Relaxed structures from a DFT study of these cases:
- a 2-atom Ti cluster on bare MgO(100)
- a single Ti adatom on bare MgO(100)
- a 3-atom Ti cluster on bare MgO(100)
- a 4-atom Ti cluster on bare MgO(100)
- a 5-atom Ti cluster on bare MgO(100)
- a 6-atom Ti cluster on bare MgO(100)

They can include metastable forms and reference structures, such as a clean host or a free molecule. Learned potentials proposed many of the starting structures, and made any amorphous part.

A slab (Mg48O48Ti6, net moment 2 μB), relaxed in PBEsol with the first 32 atoms held:
102
Lattice="11.8655 0 0 0 11.8655 0 0 0 22.7" pbc="T T F"
O 1.465 1.476 2
O 4.431 1.476 2
O 7.398 1.476 2
O 10.364 1.476 2
Mg 2.948 2.96 2.04
Mg 5.915 2.96 2.04
Mg 8.881 2.96 2.04
Mg 11.847 2.96 2.04
O 1.465 4.443 2
O 4.431 4.443 2
O 7.398 4.443 2
O 10.364 4.443 2
Mg 2.948 5.926 2.04
Mg 5.915 5.926 2.04
Mg 8.881 5.926 2.04
Mg 11.847 5.926 2.04
O 1.465 7.409 2
O 4.431 7.409 2
O 7.398 7.409 2
O 10.364 7.409 2
Mg 2.948 8.892 2.04
Mg 5.915 8.892 2.04
Mg 8.881 8.892 2.04
Mg 11.847 8.892 2.04
O 1.465 10.376 2
O 4.431 10.376 2
O 7.398 10.376 2
O 10.364 10.376 2
Mg 2.948 11.859 2.04
Mg 5.915 11.859 2.04
Mg 8.881 11.859 2.04
Mg 11.847 11.859 2.04
Mg 1.469 1.473 4.138
Mg 4.425 1.479 4.136
Mg 7.388 1.486 4.131
Mg 10.399 1.501 4.14
O 5.925 2.947 4.141
O 2.956 2.967 4.117
O 11.855 2.97 4.125
Mg 4.427 4.444 4.126
Mg 7.394 4.447 4.13
Mg 1.474 4.45 4.12
Mg 10.371 4.45 4.136
O 2.948 5.927 4.12
O 5.905 5.922 4.115
O 8.882 5.925 4.122
O 11.853 5.93 4.12
Mg 1.466 7.409 4.129
Mg 4.418 7.4 4.12
Mg 7.393 7.396 4.132
Mg 10.369 7.404 4.138
O 2.945 8.886 4.12
O 5.914 8.893 4.134
O 11.838 8.898 4.143
Mg 1.459 10.384 4.146
Mg 4.419 10.373 4.136
Mg 7.378 10.357 4.129
Mg 10.386 10.365 4.141
O 2.954 11.859 4.12
O 8.877 2.943 4.155
O 8.873 8.912 4.17
O 5.939 11.855 4.172
O 8.877 11.853 4.168
O 11.825 11.86 4.166
Mg 8.936 0.022 6.152
O 1.514 1.5 6.22
O 4.423 1.497 6.245
Mg 0.058 3.013 6.225
Mg 2.957 2.967 6.226
Mg 5.881 2.995 6.242
O 1.485 4.463 6.245
O 7.375 4.455 6.23
O 10.381 4.473 6.247
Mg 2.945 5.926 6.223
Mg 5.904 5.914 6.219
Mg 8.88 5.917 6.234
Mg 11.855 5.931 6.228
O 4.41 7.389 6.249
O 7.373 7.368 6.226
O 10.38 7.387 6.242
Mg 5.838 8.818 6.22
Mg 2.934 8.889 6.226
O 1.482 10.362 6.237
O 4.399 10.357 6.238
Mg 2.942 11.86 6.232
Mg 5.798 0.006 6.315
O 10.422 1.585 6.294
Mg 8.867 3.068 6.279
O 4.427 4.448 6.256
O 1.471 7.403 6.255
Mg 8.876 8.755 6.297
Mg 0.024 8.863 6.257
Mg 0.092 0.019 6.429
O 7.393 1.478 6.401
O 7.305 10.298 6.394
O 10.359 10.331 6.372
Ti 7.499 10.468 8.346
Ti 7.939 0.973 8.401
Ti 10.184 1.54 8.389
Ti 9.925 10.718 8.38
Ti 11.677 0.06 9.684
Ti 9.326 0.238 10.484

A slab (Mg48O48Ti6, net moment 2 μB), relaxed in rev-vdW-DF2 with the first 32 atoms held:
102
Lattice="11.8655 0 0 0 11.8655 0 0 0 22.7" pbc="T T F"
O 1.465 1.476 2
O 4.431 1.476 2
O 7.398 1.476 2
O 10.364 1.476 2
Mg 2.948 2.96 2.04
Mg 5.915 2.96 2.04
Mg 8.881 2.96 2.04
Mg 11.847 2.96 2.04
O 1.465 4.443 2
O 4.431 4.443 2
O 7.398 4.443 2
O 10.364 4.443 2
Mg 2.948 5.926 2.04
Mg 5.915 5.926 2.04
Mg 8.881 5.926 2.04
Mg 11.847 5.926 2.04
O 1.465 7.409 2
O 4.431 7.409 2
O 7.398 7.409 2
O 10.364 7.409 2
Mg 2.948 8.892 2.04
Mg 5.915 8.892 2.04
Mg 8.881 8.892 2.04
Mg 11.847 8.892 2.04
O 1.465 10.376 2
O 4.431 10.376 2
O 7.398 10.376 2
O 10.364 10.376 2
Mg 2.948 11.859 2.04
Mg 5.915 11.859 2.04
Mg 8.881 11.859 2.04
Mg 11.847 11.859 2.04
Mg 7.389 1.485 4.146
O 2.955 2.967 4.134
O 11.854 2.968 4.141
Mg 4.427 4.444 4.143
Mg 7.395 4.447 4.146
Mg 1.474 4.45 4.136
O 2.948 5.926 4.137
O 5.905 5.922 4.132
O 8.882 5.925 4.138
O 11.853 5.93 4.137
Mg 1.466 7.409 4.145
Mg 4.418 7.4 4.136
Mg 7.393 7.396 4.148
O 2.945 8.887 4.137
Mg 7.38 10.358 4.144
O 2.954 11.859 4.136
Mg 1.469 1.473 4.155
Mg 4.425 1.479 4.152
Mg 10.396 1.498 4.159
O 5.925 2.947 4.158
O 8.877 2.943 4.172
Mg 10.371 4.45 4.151
Mg 10.368 7.404 4.154
O 5.915 8.894 4.151
O 8.873 8.913 4.186
O 11.837 8.898 4.159
Mg 1.459 10.384 4.162
Mg 4.419 10.373 4.152
Mg 10.384 10.367 4.157
O 5.939 11.855 4.188
O 8.877 11.853 4.192
O 11.825 11.86 4.179
Mg 8.931 0.02 6.194
O 1.508 1.498 6.248
Mg 5.804 0.005 6.343
O 4.424 1.495 6.274
O 10.418 1.575 6.331
Mg 0.054 3.011 6.254
Mg 2.955 2.966 6.263
Mg 5.883 2.992 6.277
Mg 8.868 3.063 6.312
O 4.427 4.447 6.285
O 1.483 4.462 6.274
O 7.377 4.453 6.259
O 10.38 4.469 6.274
Mg 2.945 5.926 6.261
Mg 5.905 5.914 6.257
Mg 8.88 5.918 6.271
Mg 11.855 5.931 6.265
O 1.47 7.403 6.284
O 4.412 7.39 6.278
O 7.374 7.372 6.254
O 10.378 7.39 6.271
Mg 5.842 8.822 6.252
Mg 8.876 8.764 6.329
Mg 0.022 8.864 6.287
Mg 2.935 8.889 6.264
O 1.479 10.364 6.266
O 4.403 10.359 6.266
Mg 2.943 11.86 6.266
O 7.395 1.475 6.433
O 7.312 10.303 6.436
O 10.359 10.337 6.406
Mg 0.086 0.018 6.459
Ti 7.498 10.468 8.422
Ti 9.934 10.707 8.447
Ti 7.935 0.984 8.471
Ti 10.191 1.549 8.462
Ti 11.701 0.065 9.756
Ti 9.323 0.222 10.567
